Relaxed structures from a DFT study of O2 adsorbed on amorphous HfO2 with 6.7 OH per nm²

They can include metastable forms and reference structures, such as a clean host or a free molecule. Learned potentials proposed many of the starting structures, and made any amorphous part.

A slab (H14Hf28O65, net moment 2 μB), relaxed in r2SCAN+rVV10 with the first 49 atoms held:
107
Lattice="11.0452 0 0 -0.3012 10.8186 0 0 0 30" pbc="T T F"
H 3.936 6.808 5
O 4.146 7.473 5.655
H 0.503 1.544 6.021
H 2.618 3.776 6.006
O 1.034 0.885 6.479
O 1.971 3.436 6.627
H 6.892 8.544 6.691
O 1.544 9.102 6.869
O 9.528 8.735 7.066
Hf 3.057 7.979 7.209
H 4.377 10.627 7.22
O 2.018 6.307 7.3
O 4.565 9.685 7.311
O 6.901 8.257 7.61
Hf -0.088 9.996 7.559
O 10.165 4.413 7.75
Hf 2.333 1.742 7.914
O 4.261 1.958 7.916
Hf 1.026 4.792 7.981
H 6.879 6.044 7.958
O 9.872 0.572 8.287
O 6.962 5.309 8.578
O 7.571 2.533 8.751
Hf 8.725 8.243 8.782
O 1.72 0.124 8.932
Hf 5.617 9.168 9.042
O 1.548 3.061 9.13
Hf 8.717 4.309 9.109
O 3.958 7.954 9.117
Hf 5.618 2.347 9.356
O 9.403 6.454 9.389
O 10.53 9.066 9.431
O 5.564 0.263 9.567
Hf 8.797 1.012 9.78
O 7.66 9.826 9.836
O 0.983 5.385 9.872
O 5.046 4.194 9.951
O 6.887 7.56 9.973
O 9.74 2.813 10.215
Hf 6.206 5.764 10.69
O 1.466 8.172 10.661
Hf 0.733 10.249 10.7
Hf -0.152 6.857 10.828
Hf 0.517 3.438 10.92
O 7.726 4.499 10.956
O 4.279 2.079 11.061
O 6.846 1.814 11.203
Hf 3.387 7.977 11.179
O 5.192 9.052 11.168
O 9.963 0.161 11.256
O 0.983 1.478 11.338
O 4.173 6.113 11.328
O 2.797 10.176 11.55
Hf 5.157 0.3 11.635
O 10.297 5.038 11.595
Hf 7.383 8.699 11.747
Hf 4.026 4.004 11.766
O 9.406 8.091 11.791
O 2.089 3.871 12.161
O 6.734 6.886 12.468
O 6.69 10.459 12.496
Hf 7.481 3.126 12.608
O 5.773 4.244 12.607
O 0.451 9.903 12.728
O 0.39 6.87 12.918
Hf 10.79 1.061 12.984
O 8.86 1.721 13.242
O -0.072 3.153 13.226
O 3.018 8.108 13.242
O 4.429 0.154 13.53
Hf 10.225 5.151 13.581
O 8.282 4.693 13.808
Hf 10.157 8.594 13.752
O 7.944 8.764 13.838
Hf 2.248 10.083 13.759
H 5.798 4.864 13.925
O 3.203 5.2 14.015
Hf 7.917 0.135 14.149
O 1.571 1.224 14.07
O 6.564 1.868 14.093
Hf 1.862 3.325 14.162
O 3.903 2.86 14.302
Hf 7.419 6.694 14.377
Hf 1.929 6.8 14.374
O 9.633 10.521 14.391
O 9.459 6.836 14.619
O 0.747 5.047 14.819
O 5.882 5.306 14.844
O 0.993 8.619 14.86
Hf 4.93 1.323 15.085
O 3.113 10.678 15.708
O 6.232 10.691 15.703
Hf 4.187 4.671 15.801
O 6.635 7.644 15.954
H 6.134 9.76 15.981
O 9.724 2.734 16.156
O 2.349 3.585 16.247
O 2.958 6.453 16.169
O 8.803 1.968 16.29
H 6.046 7.14 16.536
H 2.508 10.734 16.453
O 5.046 2.802 16.612
H 1.678 4.162 16.632
H 3.163 6.915 16.985
H 5.42 2.801 17.493
O 4.911 5.529 17.489
H 5.658 5.199 17.991

A slab (H14Hf28O65, net moment 2 μB), relaxed in r2SCAN+rVV10 with the first 49 atoms held:
107
Lattice="11.0452 0 0 -0.3012 10.8186 0 0 0 30" pbc="T T F"
H 3.936 6.808 5
O 4.146 7.473 5.655
H 0.503 1.544 6.021
H 2.618 3.776 6.006
O 1.034 0.885 6.479
O 1.971 3.436 6.627
H 6.892 8.544 6.691
O 1.544 9.102 6.869
O 9.528 8.735 7.066
Hf 3.057 7.979 7.209
H 4.377 10.627 7.22
O 2.018 6.307 7.3
O 4.565 9.685 7.311
O 6.901 8.257 7.61
Hf -0.088 9.996 7.559
O 10.165 4.413 7.75
Hf 2.333 1.742 7.914
O 4.261 1.958 7.916
Hf 1.026 4.792 7.981
H 6.879 6.044 7.958
O 9.872 0.572 8.287
O 6.962 5.309 8.578
O 7.571 2.533 8.751
Hf 8.725 8.243 8.782
O 1.72 0.124 8.932
Hf 5.617 9.168 9.042
O 1.548 3.061 9.13
Hf 8.717 4.309 9.109
O 3.958 7.954 9.117
Hf 5.618 2.347 9.356
O 9.403 6.454 9.389
O 10.53 9.066 9.431
O 5.564 0.263 9.567
Hf 8.797 1.012 9.78
O 7.66 9.826 9.836
O 0.983 5.385 9.872
O 5.046 4.194 9.951
O 6.887 7.56 9.973
O 9.74 2.813 10.215
Hf 6.206 5.764 10.69
O 1.466 8.172 10.661
Hf 0.733 10.249 10.7
Hf -0.152 6.857 10.828
Hf 0.517 3.438 10.92
O 7.726 4.499 10.956
O 4.279 2.079 11.061
O 6.846 1.814 11.203
Hf 3.387 7.977 11.179
O 5.192 9.052 11.168
O 9.964 0.162 11.256
O 0.983 1.479 11.339
O 4.173 6.113 11.328
O 2.798 10.176 11.549
Hf 5.157 0.3 11.635
O 10.298 5.037 11.595
Hf 7.383 8.699 11.748
Hf 4.025 4.004 11.766
O 9.406 8.09 11.792
O 2.087 3.872 12.162
O 6.734 6.885 12.468
O 6.69 10.459 12.497
Hf 7.481 3.126 12.607
O 5.772 4.244 12.607
O 0.452 9.902 12.728
O 0.392 6.87 12.918
Hf 10.791 1.061 12.987
O 8.859 1.72 13.238
O -0.073 3.153 13.236
O 3.019 8.108 13.242
O 4.429 0.154 13.53
Hf 10.226 5.152 13.581
O 8.284 4.694 13.804
Hf 10.157 8.593 13.752
O 7.943 8.763 13.838
Hf 2.248 10.083 13.759
H 5.801 4.862 13.925
O 3.203 5.199 14.015
O 1.573 1.224 14.07
O 6.566 1.869 14.098
Hf 7.918 0.135 14.151
Hf 1.863 3.326 14.163
O 3.904 2.86 14.301
Hf 7.419 6.694 14.377
Hf 1.931 6.801 14.375
O 9.633 10.518 14.388
O 9.459 6.836 14.62
O 0.747 5.048 14.822
O 5.885 5.303 14.845
O 0.994 8.618 14.86
Hf 4.93 1.322 15.085
O 3.114 10.676 15.708
O 6.23 10.69 15.703
Hf 4.19 4.67 15.801
O 6.633 7.644 15.953
H 6.134 9.759 15.982
O 2.351 3.587 16.248
O 2.962 6.454 16.169
O 8.869 1.925 16.252
O 8.386 3.006 16.482
H 6.044 7.14 16.535
H 2.51 10.73 16.453
O 5.047 2.8 16.612
H 1.681 4.165 16.631
H 3.167 6.917 16.985
H 5.419 2.803 17.495
O 4.916 5.528 17.488
H 5.667 5.199 17.986

A slab (H14Hf28O65, net moment 2 μB), relaxed in r2SCAN+rVV10 with the first 49 atoms held:
107
Lattice="11.0452 0 0 -0.3012 10.8186 0 0 0 30" pbc="T T F"
H 3.936 6.808 5
O 4.146 7.473 5.655
H 0.503 1.544 6.021
H 2.618 3.776 6.006
O 1.034 0.885 6.479
O 1.971 3.436 6.627
H 6.892 8.544 6.691
O 1.544 9.102 6.869
O 9.528 8.735 7.066
Hf 3.057 7.979 7.209
H 4.377 10.627 7.22
O 2.018 6.307 7.3
O 4.565 9.685 7.311
O 6.901 8.257 7.61
Hf -0.088 9.996 7.559
O 10.165 4.413 7.75
Hf 2.333 1.742 7.914
O 4.261 1.958 7.916
Hf 1.026 4.792 7.981
H 6.879 6.044 7.958
O 9.872 0.572 8.287
O 6.962 5.309 8.578
O 7.571 2.533 8.751
Hf 8.725 8.243 8.782
O 1.72 0.124 8.932
Hf 5.617 9.168 9.042
O 1.548 3.061 9.13
Hf 8.717 4.309 9.109
O 3.958 7.954 9.117
Hf 5.618 2.347 9.356
O 9.403 6.454 9.389
O 10.53 9.066 9.431
O 5.564 0.263 9.567
Hf 8.797 1.012 9.78
O 7.66 9.826 9.836
O 0.983 5.385 9.872
O 5.046 4.194 9.951
O 6.887 7.56 9.973
O 9.74 2.813 10.215
Hf 6.206 5.764 10.69
O 1.466 8.172 10.661
Hf 0.733 10.249 10.7
Hf -0.152 6.857 10.828
Hf 0.517 3.438 10.92
O 7.726 4.499 10.956
O 4.279 2.079 11.061
O 6.846 1.814 11.203
Hf 3.387 7.977 11.179
O 5.192 9.052 11.168
O 9.964 0.162 11.256
O 0.983 1.479 11.339
O 4.173 6.113 11.328
O 2.798 10.176 11.549
Hf 5.157 0.3 11.635
O 10.298 5.037 11.595
Hf 7.383 8.699 11.748
Hf 4.025 4.004 11.766
O 9.406 8.09 11.792
O 2.088 3.872 12.162
O 6.734 6.886 12.468
O 6.69 10.459 12.497
Hf 7.481 3.126 12.606
O 5.772 4.244 12.607
O 0.452 9.902 12.728
O 0.392 6.87 12.918
Hf 10.791 1.061 12.987
O 8.859 1.72 13.238
O -0.073 3.153 13.236
O 3.019 8.108 13.242
O 4.429 0.155 13.529
Hf 10.226 5.152 13.581
O 8.284 4.694 13.804
Hf 10.157 8.593 13.752
O 7.943 8.763 13.838
Hf 2.248 10.083 13.759
H 5.801 4.862 13.924
O 3.203 5.199 14.015
O 1.574 1.225 14.07
O 6.567 1.869 14.098
Hf 7.918 0.136 14.151
Hf 1.863 3.326 14.163
O 3.904 2.86 14.302
Hf 7.419 6.694 14.377
Hf 1.931 6.801 14.375
O 9.633 10.518 14.387
O 9.46 6.836 14.62
O 0.747 5.048 14.822
O 5.885 5.303 14.844
O 0.994 8.618 14.86
Hf 4.93 1.322 15.085
O 3.114 10.676 15.708
O 6.231 10.69 15.703
Hf 4.19 4.67 15.801
O 6.633 7.644 15.954
H 6.134 9.76 15.983
O 8.873 1.933 16.25
O 2.352 3.587 16.248
O 2.962 6.454 16.169
O 8.379 3.008 16.488
H 6.046 7.139 16.536
H 2.51 10.73 16.453
O 5.048 2.8 16.612
H 1.682 4.164 16.632
H 3.167 6.917 16.985
H 5.422 2.804 17.494
O 4.916 5.528 17.489
H 5.665 5.197 17.987

A slab (H14Hf28O65, net moment 2 μB), relaxed in r2SCAN+rVV10 with the first 49 atoms held:
107
Lattice="11.0452 0 0 -0.3012 10.8186 0 0 0 30" pbc="T T F"
H 3.936 6.808 5
O 4.146 7.473 5.655
H 0.503 1.544 6.021
H 2.618 3.776 6.006
O 1.034 0.885 6.479
O 1.971 3.436 6.627
H 6.892 8.544 6.691
O 1.544 9.102 6.869
O 9.528 8.735 7.066
Hf 3.057 7.979 7.209
H 4.377 10.627 7.22
O 2.018 6.307 7.3
O 4.565 9.685 7.311
O 6.901 8.257 7.61
Hf -0.088 9.996 7.559
O 10.165 4.413 7.75
Hf 2.333 1.742 7.914
O 4.261 1.958 7.916
Hf 1.026 4.792 7.981
H 6.879 6.044 7.958
O 9.872 0.572 8.287
O 6.962 5.309 8.578
O 7.571 2.533 8.751
Hf 8.725 8.243 8.782
O 1.72 0.124 8.932
Hf 5.617 9.168 9.042
O 1.548 3.061 9.13
Hf 8.717 4.309 9.109
O 3.958 7.954 9.117
Hf 5.618 2.347 9.356
O 9.403 6.454 9.389
O 10.53 9.066 9.431
O 5.564 0.263 9.567
Hf 8.797 1.012 9.78
O 7.66 9.826 9.836
O 0.983 5.385 9.872
O 5.046 4.194 9.951
O 6.887 7.56 9.973
O 9.74 2.813 10.215
Hf 6.206 5.764 10.69
O 1.466 8.172 10.661
Hf 0.733 10.249 10.7
Hf -0.152 6.857 10.828
Hf 0.517 3.438 10.92
O 7.726 4.499 10.956
O 4.279 2.079 11.061
O 6.846 1.814 11.203
Hf 3.387 7.977 11.179
O 5.192 9.052 11.168
O 9.957 0.164 11.262
O 0.98 1.477 11.338
O 4.173 6.113 11.328
O 2.797 10.178 11.55
Hf 5.154 0.3 11.635
O 10.297 5.037 11.594
Hf 7.383 8.697 11.744
Hf 4.026 4.005 11.766
O 9.406 8.091 11.79
O 2.089 3.872 12.16
O 6.733 6.885 12.466
O 6.69 10.459 12.487
Hf 7.481 3.125 12.61
O 5.773 4.243 12.608
O 0.451 9.903 12.728
O 0.39 6.87 12.917
Hf 10.79 1.062 12.99
O -0.071 3.153 13.228
O 3.019 8.109 13.241
O 8.86 1.724 13.261
O 4.433 0.15 13.533
Hf 10.225 5.152 13.579
O 8.282 4.697 13.803
Hf 10.157 8.594 13.752
O 7.941 8.763 13.834
Hf 2.248 10.084 13.76
H 5.796 4.866 13.924
O 3.204 5.2 14.014
Hf 7.914 0.128 14.14
O 1.574 1.224 14.069
O 6.563 1.865 14.091
Hf 1.864 3.327 14.161
O 3.903 2.859 14.3
Hf 7.42 6.693 14.376
Hf 1.929 6.8 14.372
O 9.629 10.519 14.393
O 9.46 6.837 14.618
O 0.747 5.047 14.817
O 5.88 5.309 14.843
O 0.995 8.619 14.859
Hf 4.93 1.327 15.086
O 3.116 10.678 15.708
O 6.249 10.705 15.712
Hf 4.187 4.676 15.804
O 6.641 7.644 15.955
H 6.155 9.778 16.004
O 2.352 3.588 16.246
O 2.949 6.45 16.169
H 6.053 7.139 16.537
H 2.516 10.72 16.457
O 5.047 2.807 16.612
H 1.681 4.164 16.63
H 3.133 6.92 16.986
H 5.46 2.811 17.476
O 4.915 5.545 17.486
H 5.66 5.213 17.989
O 4.843 9.072 18.125
O 3.688 8.733 18.203
